Relaxed crystal structures

MgFePt6 (P4/mmm), relaxed in r2SCAN:
{"group": "P4/mmm", "cell": {"a": 3.91, "c": 7.801}, "sites": [["Mg", "1a", 0, 0, 0], ["Fe", "1b", 0, 0, 0.5], ["Pt", "1c", 0.5, 0.5, 0], ["Pt", "1d", 0.5, 0.5, 0.5], ["Pt", "4i", 0, 0.5, 0.2563]]}

MgFePt6 (Fm-3m), relaxed in r2SCAN:
{"group": "Fm-3m", "cell": {"a": 7.805}, "sites": [["Mg", "4a", 0, 0, 0], ["Fe", "4b", 0.5, 0.5, 0.5], ["Pt", "24d", 0, 0.25, 0.25]]}

TaMn2Pt9 (P4/mmm), relaxed in r2SCAN:
{"group": "P4/mmm", "cell": {"a": 3.936, "c": 11.784}, "sites": [["Ta", "1a", 0, 0, 0], ["Mn", "2g", 0, 0, 0.3386], ["Pt", "1c", 0.5, 0.5, 0], ["Pt", "2e", 0, 0.5, 0.5], ["Pt", "2h", 0.5, 0.5, 0.3326], ["Pt", "4i", 0, 0.5, 0.1648]]}

TaPt3 (P4/mmm), no spin, relaxed in r2SCAN:
{"group": "P4/mmm", "cell": {"a": 3.936, "c": 12.093}, "sites": [["Ta", "1c", 0.5, 0.5, 0], ["Ta", "2g", 0, 0, 0.3261], ["Pt", "1a", 0, 0, 0], ["Pt", "2e", 0, 0.5, 0.5], ["Pt", "2h", 0.5, 0.5, 0.341], ["Pt", "4i", 0, 0.5, 0.1677]]}

TaPt3 (Pm-3m), no spin, relaxed in r2SCAN:
{"group": "Pm-3m", "cell": {"a": 3.971}, "sites": [["Ta", "1a", 0, 0, 0], ["Pt", "3c", 0, 0.5, 0.5]]}
